Relaxed structures from a DFT study of the reaction C6H13S* + H2 → HexSH + H* at a full inhibitor layer of hexanethiol (bound by HexSH → C6H13S* + ½ H2; 6.1 per nm²) on bare W(110)

They can include metastable forms and reference structures, such as a clean host or a free molecule. Learned potentials proposed many of the starting structures, and made any amorphous part.

A slab (C54H117S9W84), relaxed in r2SCAN+rVV10 with the first 42 atoms held:
264
Lattice="12.9382 0 0 -5.9863 11.47 0 0 0 32.5" pbc="T T F"
W 3.862 0.273 6
W 11.586 0.819 6
W 6.373 1.365 6
W 1.159 1.912 6
W 8.883 2.458 6
W 3.669 3.004 6
W -1.545 3.55 6
W 6.179 4.096 6
W 0.965 4.643 6
W 8.69 5.189 6
W 3.476 5.735 6
W -1.738 6.281 6
W 5.986 6.827 6
W 0.772 7.374 6
W 8.497 7.92 6
W 3.283 8.466 6
W -1.931 9.012 6
W 5.793 9.558 6
W 0.579 10.104 6
W -4.635 10.651 6
W 3.09 11.197 6
W 0 0 8.235
W 7.724 0.546 8.235
W 2.51 1.092 8.235
W 10.235 1.639 8.235
W 5.021 2.185 8.235
W -0.193 2.731 8.235
W 7.531 3.277 8.235
W 2.317 3.823 8.235
W 10.042 4.37 8.235
W 4.828 4.916 8.235
W -0.386 5.462 8.235
W 7.338 6.008 8.235
W 2.124 6.554 8.235
W -3.09 7.101 8.235
W 4.635 7.647 8.235
W -0.579 8.193 8.235
W 7.145 8.739 8.235
W 1.931 9.285 8.235
W -3.283 9.832 8.235
W 4.441 10.378 8.235
W -0.772 10.924 8.235
W -1.752 6.289 10.444
W 5.992 6.82 10.449
W -1.926 9.011 10.449
W 0.569 10.105 10.447
W 3.857 0.275 10.452
W 11.59 0.836 10.474
W 6.383 1.365 10.453
W 1.179 1.924 10.484
W 8.88 2.455 10.475
W 3.681 2.998 10.451
W -1.541 3.548 10.505
W 6.178 4.1 10.456
W 0.961 4.645 10.492
W 8.698 5.184 10.457
W 3.475 5.729 10.5
W 0.767 7.371 10.497
W 8.487 7.933 10.453
W 3.28 8.465 10.482
W 5.779 9.549 10.491
W -4.634 10.658 10.466
W 3.089 11.191 10.496
W 7.718 0.544 12.622
W 2.526 1.084 12.637
W 5.034 2.19 12.619
W 10.016 4.381 12.62
W 4.83 4.917 12.625
W 7.348 6.017 12.624
W 2.13 6.571 12.61
W -3.09 7.122 12.636
W -0.586 8.187 12.624
W 7.157 8.738 12.624
W -3.266 9.829 12.644
W 4.488 10.456 12.629
W -0.777 10.935 12.628
W -0.191 2.685 12.674
W 7.531 3.288 12.657
W -5.942 11.464 12.663
W 10.236 1.663 12.795
W 2.36 3.804 12.776
W -0.421 5.503 12.751
W 4.675 7.648 12.77
W 1.907 9.323 12.76
S 3.607 9.025 14.446
S 3.527 2.396 14.516
S 1.253 5.14 14.467
S -2.289 5.855 14.536
S 5.807 6.236 14.507
S 0.089 9.659 14.513
S -4.845 10.14 14.486
S 8.255 1.945 14.557
S 11.561 2.409 14.749
H 11.605 0.128 15.607
H 6.356 0.995 15.731
H 7.935 8.066 15.732
H 3.521 0.374 15.823
H 5.642 4.221 15.823
H 8.695 5.219 15.781
H -1.732 8.695 15.769
C 11.927 1.094 16.007
C 7.394 1.178 16.024
H 2.002 1.265 16.012
C 3.09 1.362 16.014
H 10.04 4.082 16.046
C 9.761 5.138 16.016
H 4.168 5.198 15.954
C 5.261 5.231 15.994
H -0.228 7.79 16.023
C -0.666 8.792 15.997
H 6.513 9.106 15.992
C 7.607 9.084 15.965
H 0.075 1.073 16.125
H -0.272 4.356 16.116
H 3.558 7.349 16.133
H 2.052 8.279 16.082
C 3.14 8.356 16.12
H 7.888 0.211 16.16
H 1.252 3.46 16.158
C 0.814 4.46 16.151
H 10.17 1.246 17.232
H 6.83 2.901 17.184
C -4.711 9.63 17.236
H -3.617 9.567 17.165
H 3.211 10.196 17.239
H -0.906 10.554 17.199
C 11.241 1.46 17.312
C 3.61 2.009 17.282
H 4.705 2.03 17.257
C 7.534 2.064 17.251
H 8.53 2.518 17.266
H 3.289 3.057 17.318
C 1.262 5.277 17.337
H 2.35 5.401 17.336
H 6.887 5.823 17.259
C -2.773 5.874 17.278
C 5.791 5.863 17.267
H -1.68 5.972 17.309
H 0.835 6.286 17.29
H -3.165 6.898 17.254
H 5.534 6.93 17.284
C 3.608 9.175 17.301
H 4.7 9.268 17.286
C -0.391 9.587 17.26
H 0.678 9.824 17.32
H -4.949 10.696 17.326
H 11.325 2.545 17.461
H 8.009 7.842 18.435
H 3.438 0.242 18.512
C 11.821 0.768 18.538
H 2.031 1.276 18.54
C 3.128 1.294 18.539
C 7.32 1.293 18.55
H 5.506 4.13 18.522
H 10.109 4.139 18.543
H 8.61 5.035 18.523
H 4.162 5.244 18.533
C 5.259 5.198 18.532
C 9.7 5.157 18.541
H -1.883 8.627 18.491
C -0.811 8.851 18.528
H 6.645 8.931 18.514
C 7.742 8.905 18.488
H 5.713 11.151 18.459
H 8.02 0.445 18.573
H 6.318 0.846 18.563
H -0.036 0.953 18.568
H 1.229 3.565 18.645
H -0.276 4.461 18.607
C 0.816 4.583 18.625
H 3.543 7.482 18.626
H -0.309 7.875 18.56
H 2.064 8.414 18.596
C 3.158 8.509 18.599
H 10.13 1.041 19.847
C 11.203 1.267 19.838
C 3.619 1.945 19.825
H 4.716 1.936 19.846
C 7.526 2.138 19.8
H 8.52 2.598 19.769
H 3.33 3.005 19.83
H 6.815 2.974 19.801
C 5.79 5.837 19.809
H 6.886 5.771 19.82
C -2.822 5.868 19.823
H -1.734 6.018 19.82
H -3.259 6.874 19.842
H 5.56 6.911 19.804
C -4.657 9.513 19.778
H -3.561 9.463 19.779
C -0.489 9.622 19.803
H 0.578 9.884 19.813
H 3.207 10.264 19.848
H -4.905 10.581 19.803
H -1.027 10.579 19.798
H 11.284 2.363 19.869
C 1.222 5.315 19.895
H 2.31 5.448 19.909
H 0.8 6.328 19.886
C 3.596 9.238 19.86
H 4.69 9.332 19.865
H -0.006 0.897 21.043
H 1.984 1.299 21.05
H 7.987 7.774 21.012
C 7.737 8.841 21.032
H 6.642 8.882 21.011
H 3.344 0.206 21.061
H 8.1 0.517 21.083
C 11.858 0.687 21.082
H 6.389 0.86 21.105
C 3.079 1.27 21.078
C 7.374 1.34 21.088
H 5.448 4.131 21.07
H 10.172 4.113 21.056
H -0.308 4.466 21.141
H 8.632 4.935 21.066
C 9.714 5.11 21.081
C 5.232 5.204 21.077
H 4.139 5.28 21.064
H 3.535 7.509 21.13
H -0.296 7.896 21.064
H 2.049 8.428 21.11
C 3.141 8.531 21.13
H -1.896 8.587 21.055
C -0.833 8.852 21.071
H 5.777 11.065 21.064
H 1.199 3.576 21.157
C 0.782 4.591 21.161
C 7.563 2.18 22.344
C -4.692 9.469 22.322
C -0.508 9.614 22.348
C 11.282 1.233 22.379
H 4.661 1.849 22.445
C 3.573 1.908 22.369
H 11.401 2.319 22.433
H 8.548 2.651 22.356
H 3.298 2.965 22.413
H 6.82 2.979 22.4
C 1.196 5.313 22.436
H 6.861 5.735 22.41
C -2.834 5.822 22.368
C 5.773 5.832 22.353
H -1.755 5.99 22.413
H -3.32 6.799 22.441
H 5.538 6.899 22.397
C 3.566 9.247 22.404
H -3.602 9.419 22.383
H 0.555 9.865 22.396
H 3.154 10.259 22.443
H -4.974 10.524 22.38
H -1.068 10.552 22.401
H 10.215 1.014 22.457
H 2.283 5.415 22.495
H 0.775 6.322 22.472
H 4.654 9.337 22.463
H 3.15 1.415 23.247
H 9.819 5.243 23.25
H 5.352 5.359 23.243
H -0.755 9.029 23.237
H 7.84 8.964 23.201
H 11.774 0.799 23.253
H 7.47 1.576 23.25
H 0.862 4.78 23.328
H 3.227 8.715 23.296

A slab (C54H119S9W84), relaxed in r2SCAN+rVV10 with the first 42 atoms held:
266
Lattice="12.9382 0 0 -5.9863 11.47 0 0 0 32.5" pbc="T T F"
W 3.862 0.273 6
W 11.586 0.819 6
W 6.373 1.365 6
W 1.159 1.912 6
W 8.883 2.458 6
W 3.669 3.004 6
W -1.545 3.55 6
W 6.179 4.096 6
W 0.965 4.643 6
W 8.69 5.189 6
W 3.476 5.735 6
W -1.738 6.281 6
W 5.986 6.827 6
W 0.772 7.374 6
W 8.497 7.92 6
W 3.283 8.466 6
W -1.931 9.012 6
W 5.793 9.558 6
W 0.579 10.104 6
W -4.635 10.651 6
W 3.09 11.197 6
W 0 0 8.235
W 7.724 0.546 8.235
W 2.51 1.092 8.235
W 10.235 1.639 8.235
W 5.021 2.185 8.235
W -0.193 2.731 8.235
W 7.531 3.277 8.235
W 2.317 3.823 8.235
W 10.042 4.37 8.235
W 4.828 4.916 8.235
W -0.386 5.462 8.235
W 7.338 6.008 8.235
W 2.124 6.554 8.235
W -3.09 7.101 8.235
W 4.635 7.647 8.235
W -0.579 8.193 8.235
W 7.145 8.739 8.235
W 1.931 9.285 8.235
W -3.283 9.832 8.235
W 4.441 10.378 8.235
W -0.772 10.924 8.235
W -1.759 6.3 10.436
W 3.863 0.274 10.459
W 11.591 0.834 10.476
W 6.387 1.362 10.463
W 1.179 1.93 10.487
W 8.88 2.459 10.468
W 3.689 3.002 10.454
W -1.54 3.547 10.485
W 6.182 4.097 10.463
W 0.962 4.649 10.486
W 8.696 5.183 10.46
W 3.476 5.737 10.525
W 5.993 6.826 10.461
W 0.778 7.368 10.484
W 8.487 7.932 10.459
W 3.277 8.463 10.497
W -1.931 9.016 10.456
W 5.796 9.545 10.474
W 0.569 10.117 10.454
W -4.631 10.664 10.473
W 3.086 11.198 10.457
W 2.542 1.083 12.635
W 5.041 2.176 12.618
W 10.011 4.378 12.639
W 4.861 4.905 12.641
W -0.428 5.538 12.614
W 7.346 6.015 12.618
W -0.611 8.195 12.647
W 7.153 8.74 12.636
W 1.939 9.33 12.615
W -3.282 9.828 12.648
W 4.49 10.438 12.645
W 0.054 0.02 12.656
W 7.743 0.522 12.669
W 10.256 1.652 12.68
W -0.195 2.727 12.72
W 7.543 3.258 12.684
W 2.096 6.524 12.75
W -3.093 7.108 12.66
W -0.766 10.908 12.667
W 2.41 3.79 12.753
W 4.685 7.646 12.781
S 0.995 4.859 14.409
S 2.896 8.069 14.407
H 4.01 10.769 14.43
S 3.521 2.421 14.524
S 5.862 6.312 14.531
S -4.884 10.18 14.492
H 4.655 10.19 14.503
S -2.513 5.787 14.645
S 8.01 1.91 14.693
S 11.371 2.403 14.703
S -0.244 9.568 14.673
H 11.759 0.17 15.636
H 5.827 1.418 15.687
H 4.064 5.163 15.73
H 8.264 5.449 15.728
H -2.43 9.276 15.74
H 1.851 1.253 15.841
H 5.595 4.273 15.82
H 7.885 8.14 15.794
H 6.369 9.066 15.845
H 3.41 0.417 15.862
C 5.137 5.26 15.92
C 7.456 9.135 15.945
C 11.78 1.182 16.04
C 6.858 1.35 16.04
C 2.926 1.391 15.976
H -0.52 4.085 16.022
C 9.295 5.233 16.019
C -1.404 9.043 16.034
H 9.424 4.148 16.063
C 0.552 4.269 16.127
H -1.311 7.954 16.086
H 7.092 0.289 16.173
H 1.065 3.312 16.211
H 1.4 7.72 16.166
C 2.49 7.791 16.171
H -0.129 1.408 16.332
H 2.909 6.816 16.413
H 2.512 9.818 16.907
H 9.857 0.972 16.988
C 2.964 8.849 17.149
H 4.052 8.976 17.083
C 10.844 1.387 17.22
C 5.462 5.946 17.234
H 0.332 6.129 17.183
H 5.12 6.987 17.196
C 3.282 2.083 17.277
C 7.128 2.139 17.314
H 8.184 2.428 17.346
H 2.915 3.116 17.263
H 6.57 3.081 17.297
C 0.821 5.157 17.313
C 9.711 5.902 17.317
H 6.552 5.999 17.34
H -3.553 6.949 17.318
C -0.971 9.702 17.334
C -5.061 9.767 17.256
H -3.967 9.811 17.306
H 0.124 9.785 17.348
H -5.408 10.804 17.29
H 4.371 2.159 17.358
H 10.694 2.466 17.359
H 1.891 5.347 17.433
H -2.13 5.935 17.368
H -1.339 10.734 17.369
H 1.628 1.32 18.424
H 3.77 5.273 18.395
H 7.652 7.967 18.432
H 6.24 8.997 18.425
H 3.06 0.326 18.513
C 11.388 0.801 18.518
C 2.721 1.369 18.502
H 5.15 4.209 18.48
H -0.798 4.351 18.496
H 8.103 5.08 18.514
C 4.865 5.266 18.462
C 2.564 8.384 18.55
C 7.337 9.017 18.471
H 5.389 11.175 18.475
H 7.44 0.462 18.614
H 5.777 0.987 18.56
H -0.495 1.089 18.617
C 6.808 1.36 18.586
H 0.708 3.466 18.646
H 9.584 4.158 18.562
C 0.289 4.479 18.577
C 9.194 5.184 18.559
H -0.956 7.944 18.569
H 1.471 8.288 18.591
H -2.491 8.774 18.567
C -1.408 8.946 18.583
H 2.951 7.368 18.698
H 2.61 10.253 19.638
H 9.601 0.963 19.72
H 5.046 7.001 19.729
C 3.029 9.241 19.717
H 4.12 9.359 19.681
C 10.65 1.278 19.762
C 3.11 2.046 19.809
H 10.641 2.376 19.769
H 6.358 3.048 19.844
H 2.775 3.092 19.795
C 0.628 5.245 19.848
C 5.303 5.935 19.76
H 6.397 5.899 19.829
H 0.192 6.251 19.801
C 7.777 9.637 19.791
H -5.448 10.695 19.809
H 4.204 2.088 19.884
C 7.024 2.176 19.854
H 8.04 2.586 19.856
H 1.714 5.394 19.898
C 9.59 5.88 19.854
H -2.258 6.014 19.877
H 9.171 6.894 19.867
H -4.065 9.626 19.852
C -1.024 9.663 19.871
H 0.052 9.888 19.858
H -1.525 10.639 19.905
H 2.855 0.299 21.038
C 11.288 0.775 21.049
H 12.351 1.04 21.037
H 1.451 1.331 20.963
C 2.544 1.35 21.039
H 4.915 4.229 21.009
C 4.698 5.302 21.007
H 3.606 5.378 20.956
H 7.466 7.876 20.988
C 2.623 8.612 21.047
C 7.196 8.938 21.013
H 6.101 8.962 20.951
H 5.797 0.927 21.106
C 6.795 1.38 21.132
H 0.567 3.525 21.132
H 9.587 4.124 21.087
H -0.931 4.428 21.084
C 0.159 4.543 21.116
H 8.062 4.969 21.061
C 9.146 5.128 21.101
H 3.025 7.594 21.089
H -0.838 7.914 21.101
H 1.533 8.498 21.065
H -2.431 8.625 21.121
C -1.364 8.876 21.129
H 5.265 11.15 21.061
H 7.497 0.537 21.154
C 10.647 1.329 22.311
C 2.959 2.01 22.346
C 5.198 5.93 22.301
H 4.972 6.999 22.333
C 3.077 9.39 22.272
H 4.166 9.481 22.306
C 7.65 9.555 22.328
H 2.666 10.402 22.273
H 9.583 1.086 22.351
C 6.949 2.218 22.394
H 10.738 2.418 22.35
H 7.94 2.675 22.444
H 6.217 3.029 22.419
H 2.65 3.058 22.372
C 0.567 5.282 22.383
H 1.655 5.378 22.447
H 6.282 5.823 22.396
C 9.517 5.835 22.397
H 0.153 6.293 22.402
H -4.2 9.514 22.427
C -1.018 9.617 22.412
H 0.047 9.864 22.45
H 7.357 10.607 22.389
H 4.045 1.985 22.47
H -2.341 5.983 22.468
H 9.048 6.821 22.456
H -1.572 10.557 22.485
H 11.114 0.923 23.211
H 2.514 1.508 23.208
H 4.739 5.464 23.176
H 2.756 8.901 23.195
H 7.218 9.036 23.187
H 6.81 1.618 23.297
H 0.225 4.764 23.281
H 9.2 5.263 23.272
H -1.255 9.022 23.297

A slab (C54H119S9W84), relaxed in r2SCAN+rVV10 with the first 42 atoms held:
266
Lattice="12.9382 0 0 -5.9863 11.47 0 0 0 32.5" pbc="T T F"
W 3.862 0.273 6
W 11.586 0.819 6
W 6.373 1.365 6
W 1.159 1.912 6
W 8.883 2.458 6
W 3.669 3.004 6
W -1.545 3.55 6
W 6.179 4.096 6
W 0.965 4.643 6
W 8.69 5.189 6
W 3.476 5.735 6
W -1.738 6.281 6
W 5.986 6.827 6
W 0.772 7.374 6
W 8.497 7.92 6
W 3.283 8.466 6
W -1.931 9.012 6
W 5.793 9.558 6
W 0.579 10.104 6
W -4.635 10.651 6
W 3.09 11.197 6
W 0 0 8.235
W 7.724 0.546 8.235
W 2.51 1.092 8.235
W 10.235 1.639 8.235
W 5.021 2.185 8.235
W -0.193 2.731 8.235
W 7.531 3.277 8.235
W 2.317 3.823 8.235
W 10.042 4.37 8.235
W 4.828 4.916 8.235
W -0.386 5.462 8.235
W 7.338 6.008 8.235
W 2.124 6.554 8.235
W -3.09 7.101 8.235
W 4.635 7.647 8.235
W -0.579 8.193 8.235
W 7.145 8.739 8.235
W 1.931 9.285 8.235
W -3.283 9.832 8.235
W 4.441 10.378 8.235
W -0.772 10.924 8.235
W -1.754 6.288 10.442
W -1.927 9.01 10.448
W 0.57 10.104 10.445
W 3.855 0.274 10.453
W 11.6 0.837 10.466
W 6.377 1.362 10.453
W 1.181 1.927 10.484
W 8.879 2.455 10.481
W 3.681 2.999 10.454
W -1.541 3.543 10.506
W 6.181 4.097 10.466
W 0.961 4.648 10.485
W 8.699 5.183 10.457
W 3.478 5.727 10.499
W 5.993 6.819 10.451
W 0.767 7.373 10.493
W 8.485 7.933 10.452
W 3.282 8.467 10.482
W 5.779 9.55 10.492
W -4.631 10.659 10.467
W 3.096 11.197 10.501
W 7.691 0.524 12.618
W 2.527 1.087 12.64
W 5.026 2.188 12.619
W 10.02 4.396 12.62
W 4.833 4.921 12.631
W 7.352 6.023 12.63
W 2.135 6.58 12.607
W -3.09 7.125 12.634
W -0.584 8.188 12.618
W 7.156 8.738 12.623
W -3.268 9.832 12.641
W 4.494 10.461 12.632
W -0.779 10.928 12.63
W -0.183 2.687 12.671
W 7.53 3.291 12.653
W -0.418 5.498 12.744
W -5.946 11.468 12.661
W 10.226 1.67 12.825
W 2.353 3.814 12.78
W 4.669 7.653 12.771
W 1.911 9.313 12.764
S 8.394 1.841 14.489
S 3.482 2.449 14.513
S 1.262 5.188 14.459
S -2.278 5.863 14.532
S 5.822 6.234 14.513
S 3.613 9.034 14.459
S 0.092 9.638 14.519
S -4.85 10.137 14.483
S 11.603 2.414 14.763
H 5.592 0.934 15.454
H 7.844 8.066 15.727
H 11.267 0.236 15.798
H 5.767 4.203 15.813
H 8.738 5.151 15.793
H -1.725 8.64 15.76
H 3.269 0.478 15.891
H 0.008 0.739 15.919
C 11.918 1.085 16.028
H 1.812 1.484 15.956
C 2.901 1.5 16.022
H 4.253 5.113 15.982
C 9.806 5.141 16.03
C 5.344 5.194 15.999
H -0.215 7.744 16.002
C -0.661 8.743 15.991
C 7.591 9.102 15.973
H 6.503 9.198 16.033
H 7.625 0.167 16.052
H 10.152 4.105 16.081
H 3.597 7.314 16.102
H 2.07 8.212 16.068
C 3.155 8.311 16.118
H 5.6 0.832 16.195
C 8.307 1.012 16.157
H 1.154 3.552 16.182
H -0.288 4.569 16.151
C 0.802 4.584 16.165
H 9.318 0.63 16.299
H 6.913 2.366 17.081
H -3.574 9.423 17.144
H 6.964 5.857 17.237
C -4.655 9.597 17.228
H -0.93 10.479 17.221
C 7.906 1.946 17.279
C 3.396 2.137 17.305
H 4.49 2.174 17.3
H 8.594 2.797 17.317
C 1.338 5.38 17.333
H 2.432 5.425 17.304
C 5.868 5.838 17.268
C -2.775 5.921 17.281
H -1.694 6.109 17.296
H 0.984 6.415 17.283
H -3.251 6.908 17.255
H 5.553 6.888 17.307
C 3.597 9.111 17.32
H 4.685 9.243 17.306
C -0.392 9.525 17.264
H 0.674 9.782 17.315
H 3.159 10.113 17.286
H -4.779 10.683 17.306
C 11.656 1.699 17.392
H 10.652 2.139 17.402
H 3.064 3.18 17.357
H -0.595 2.541 17.535
H 7.889 7.852 18.442
H 3.186 0.325 18.455
C 2.915 1.386 18.541
H 5.724 4.076 18.501
H 4.3 5.089 18.538
C 5.398 5.122 18.529
H -1.851 8.534 18.507
C -0.784 8.78 18.534
C 7.74 8.937 18.493
H 6.653 9.087 18.531
H 5.068 11.413 18.499
H 12.772 0.274 18.566
H 7.156 0.411 18.59
C 11.788 0.755 18.579
C 7.915 1.203 18.613
H 1.817 1.412 18.58
H 10.264 4.192 18.55
H -0.224 4.683 18.643
C 0.873 4.731 18.638
H 8.697 4.975 18.554
C 9.776 5.176 18.555
H 3.593 7.393 18.622
H -0.261 7.816 18.57
H 2.085 8.281 18.608
C 3.175 8.408 18.609
H 8.881 0.692 18.72
H 1.216 3.689 18.659
H 4.576 1.848 19.826
C 3.482 1.949 19.837
C 7.699 2.084 19.836
H 6.729 2.59 19.764
H 8.454 2.879 19.849
C 5.89 5.78 19.812
H 6.988 5.763 19.832
C -2.78 5.914 19.831
H -1.705 6.135 19.817
H 5.612 6.842 19.81
H -3.497 9.32 19.766
C -4.583 9.481 19.777
C -0.47 9.571 19.799
H 0.596 9.835 19.808
H -1.014 10.526 19.778
H -4.717 10.569 19.809
C 11.607 1.499 19.897
H 10.626 1.993 19.902
H 3.282 3.028 19.888
C 1.349 5.433 19.901
H 2.443 5.505 19.891
H 0.984 6.466 19.91
H -3.283 6.889 19.855
C 3.595 9.143 19.873
H 4.686 9.269 19.874
H 3.173 10.157 19.863
H -0.59 2.308 19.952
H 3.128 0.195 21.026
H 7.906 7.775 21.009
C 7.758 8.861 21.035
H 6.672 9.011 21.022
H 12.693 0.091 21.093
H 6.982 0.53 21.137
C 11.734 0.618 21.129
C 2.928 1.271 21.082
C 7.77 1.294 21.138
H 1.834 1.371 21.088
H 5.602 4.05 21.051
H 10.328 4.161 21.058
H 8.746 4.906 21.094
C 5.349 5.115 21.07
C 9.818 5.132 21.093
H 4.254 5.156 21.052
H 3.576 7.412 21.142
H -0.269 7.868 21.09
H 2.075 8.306 21.135
C 3.164 8.427 21.146
H -1.873 8.546 21.063
C -0.813 8.82 21.078
H 4.978 11.311 21.099
H 8.72 0.746 21.164
H 1.282 3.694 21.156
H -0.196 4.628 21.158
C 0.897 4.72 21.17
C -4.607 9.427 22.328
C -0.501 9.605 22.343
C 11.628 1.399 22.432
H 4.59 1.704 22.402
C 3.505 1.836 22.372
C 7.651 2.156 22.387
H 6.704 2.698 22.41
H 8.451 2.899 22.428
C 1.34 5.416 22.45
C 5.863 5.746 22.357
H 6.951 5.667 22.427
C -2.751 5.859 22.378
H -1.68 6.079 22.413
H 5.608 6.808 22.403
C 3.586 9.145 22.421
H -3.523 9.294 22.374
H 0.565 9.842 22.407
H -4.805 10.498 22.414
H -1.049 10.551 22.364
H 10.667 1.916 22.501
H -0.524 2.157 22.498
H 3.303 2.907 22.458
H 2.429 5.497 22.5
H 0.937 6.431 22.509
H -3.283 6.81 22.459
H 4.673 9.248 22.476
H 3.161 10.152 22.465
H 5.438 5.261 23.239
H 7.9 8.936 23.204
H -0.771 9.044 23.241
H 11.717 0.746 23.303
H 3.086 1.344 23.253
H 7.71 1.553 23.296
H 1.004 4.874 23.336
H 9.941 5.264 23.26
H 3.256 8.604 23.31
